Relaxed structures: Zn0.4375Cd0.5625Se/Cd0.25Mg0.75S0.4375Se0.5625 on Zn0.375Cd0.625Se(001)

Each layer is strained to the substrate's lattice, and an alloy is one quasirandom cell.

Bulk Cd0.25Mg0.75S0.4375Se0.5625, strained in its (001) plane (4 Cd, 12 Mg, 7 S and 9 Se atoms), relaxed in r2SCAN+rVV10:
32
Lattice="8.4004 0 0 0 8.4004 0 0 0 11.4492" pbc="T T T"
Mg 4.284 4.205 0.623
Mg 4.204 8.374 0.698
Mg 8.324 4.222 0.767
Mg 8.382 8.381 0.831
S 2.127 8.345 2.049
Se 2.143 4.232 2.066
S 6.262 4.247 2.089
S 6.262 8.344 2.07
Mg 6.295 6.304 3.439
Cd 2.153 2.026 3.539
Cd 6.253 2.086 3.475
Mg 2.104 6.364 3.499
Se 4.224 6.394 4.925
S 4.226 2.029 5.016
Se 8.376 6.328 4.951
Se 8.38 2.075 5.052
Cd 4.209 4.184 6.369
Mg 8.377 4.229 6.436
Mg 4.284 0.053 6.459
Mg 8.322 8.373 6.523
S 6.276 0.007 7.91
Se 2.07 4.252 7.912
Se 2.13 8.35 7.859
Se 6.321 4.202 7.96
Mg 6.242 2.026 9.33
Mg 6.241 6.385 9.325
Cd 2.148 2.085 9.418
Mg 2.175 6.317 9.416
S 4.285 2.068 10.826
Se 8.318 2.077 10.836
S 4.234 6.317 10.76
Se 8.38 6.327 10.759

A superlattice of the two layers (20 Cd, 18 Mg, 11 S, 37 Se and 10 Zn atoms), relaxed in r2SCAN:
96
Lattice="8.4004 0 0 0 8.4004 0 0 0 34.7727" pbc="T T T"
Cd 4.18 0.05 0.642
Zn 0.009 0.001 0.662
Cd 4.166 4.149 0.685
Zn 0.022 4.206 0.668
Se 6.401 0.002 2.051
Se 1.99 0.101 2.125
Se 6.416 4.203 2.081
Se 1.971 4.096 2.178
Zn 2.025 2.072 3.603
Cd 2.05 6.32 3.627
Cd 6.354 2.087 3.656
Cd 6.359 6.318 3.653
Se 4.063 2.096 4.993
Se 0.128 1.986 5.162
Se 4.198 6.296 5.153
Se 0.012 6.423 5.299
Zn 0.052 0.048 6.688
Cd 4.153 0.049 6.679
Cd 4.138 4.142 6.675
Cd 0.041 4.162 6.654
Se 6.422 0.121 8.074
Se 1.981 0.001 8.213
Se 6.307 4.088 8.182
Se 2.073 4.202 8.317
Zn 2.042 2.075 9.581
Zn 6.378 2.074 9.562
Zn 2.033 6.326 9.597
Cd 6.384 6.335 9.584
Se 4.21 2.06 10.77
Se 4.091 6.32 10.909
Se 0.011 2.09 11.013
Se 0.13 6.302 11.155
Zn 0.054 0.047 12.437
Zn 0.051 4.146 12.431
Cd 4.155 4.14 12.381
Cd 4.145 0.044 12.45
Se 6.413 0.005 13.791
Se 6.402 4.181 13.779
Se 2.004 4.053 13.931
Se 1.985 0.121 13.963
Zn 2.054 2.096 15.436
Cd 6.331 2.091 15.391
Cd 2.056 6.274 15.372
Cd 6.349 6.294 15.351
Se 4.099 2.084 16.834
Se 0.091 2.091 16.919
Se 4.212 6.3 16.896
Se 8.391 6.293 17.003
Mg 4.235 4.18 18.313
Mg 0.016 0.015 18.408
Mg 4.175 0.002 18.35
Mg 8.361 4.169 18.39
S 6.284 8.374 19.646
S 6.277 4.215 19.688
S 2.108 8.353 19.704
Se 2.121 4.234 19.764
Mg 6.307 6.309 21.005
Cd 6.264 2.08 21.113
Cd 2.138 2.019 21.209
Mg 2.085 6.383 21.155
Se 4.245 6.395 22.51
S 4.235 2.026 22.644
Se 8.348 6.329 22.577
Se 8.367 2.074 22.713
Cd 4.22 4.197 23.979
Mg 4.284 0.038 24.055
Mg 8.376 4.239 24.07
Mg 8.311 8.363 24.156
S 6.257 0.004 25.518
Se 2.08 4.258 25.524
Se 2.136 8.345 25.457
Se 6.317 4.201 25.586
Mg 6.22 2.015 26.939
Mg 6.218 6.39 26.931
Cd 2.159 2.079 27.023
Mg 2.184 6.325 27.022
Se 8.373 6.345 28.324
Se 8.31 2.063 28.416
S 4.233 6.334 28.373
S 4.288 2.068 28.455
Mg 4.298 4.225 29.68
Mg 8.312 4.229 29.75
Mg 4.226 8.375 29.785
Mg 8.388 8.376 29.867
Se 2.114 4.265 31.041
S 6.293 4.278 31.121
S 2.118 8.344 31.09
S 6.294 8.328 31.149
Cd 2.118 2.071 32.514
Cd 6.29 2.111 32.502
Mg 6.335 6.296 32.536
Mg 2.077 6.355 32.52
S 4.205 2.111 33.943
Se 4.193 6.289 33.912
Se 0.001 2.104 34.106
Se 0.023 6.305 34.076
